Relaxed crystal structures

Al2GeTe (I-42d), relaxed in HSEsol:
{"group": "I-42d", "cell": {"a": 5.942, "c": 11.891}, "sites": [["Al", "8d", 0.2083, 0.25, 0.125], ["Ge", "4a", 0, 0, 0], ["Te", "4b", 0, 0, 0.5]]}

Sb2TeBr (R-3m), relaxed in HSEsol:
{"group": "R-3m", "cell": {"a": 4.15, "c": 53.118}, "sites": [["Sb", "6c", 0, 0, 0.0617], ["Sb", "6c", 0, 0, 0.1813], ["Te", "6c", 0, 0, 0.3036], ["Br", "6c", 0, 0, 0.4285]]}

Sb2TeBr (R-3m), relaxed in HSEsol:
{"group": "R-3m", "cell": {"a": 4.194, "c": 50.997}, "sites": [["Sb", "6c", 0, 0, 0.0652], ["Sb", "6c", 0, 0, 0.1818], ["Br", "6c", 0, 0, 0.3021], ["Te", "6c", 0, 0, 0.4316]]}

AsTeSe2 (P1), relaxed in HSEsol:
{"group": "P1", "cell": {"a": 5.005, "b": 6.202, "c": 9.772, "alpha": 86.6, "beta": 101.94, "gamma": 114.23}, "sites": [["As", "1a", 0, 0, 0], ["As", "1a", 0.3724, 0.4856, 0.7949], ["Te", "1a", 0.2224, 0.1187, 0.3768], ["Te", "1a", 0.2587, 0.5569, 0.4205], ["Se", "1a", -0.0315, 0.4821, 0.6133], ["Se", "1a", 0.1107, 0.4132, -0.0168], ["Se", "1a", 0.5661, 0.9053, 0.8182], ["Se", "1a", 0.7533, 0.9401, 0.1931]]}

Ga2SiTe (I-42d), relaxed in HSEsol:
{"group": "I-42d", "cell": {"a": 5.865, "c": 11.748}, "sites": [["Ga", "8d", 0.2019, 0.25, 0.125], ["Si", "4a", 0, 0, 0], ["Te", "4b", 0, 0, 0.5]]}
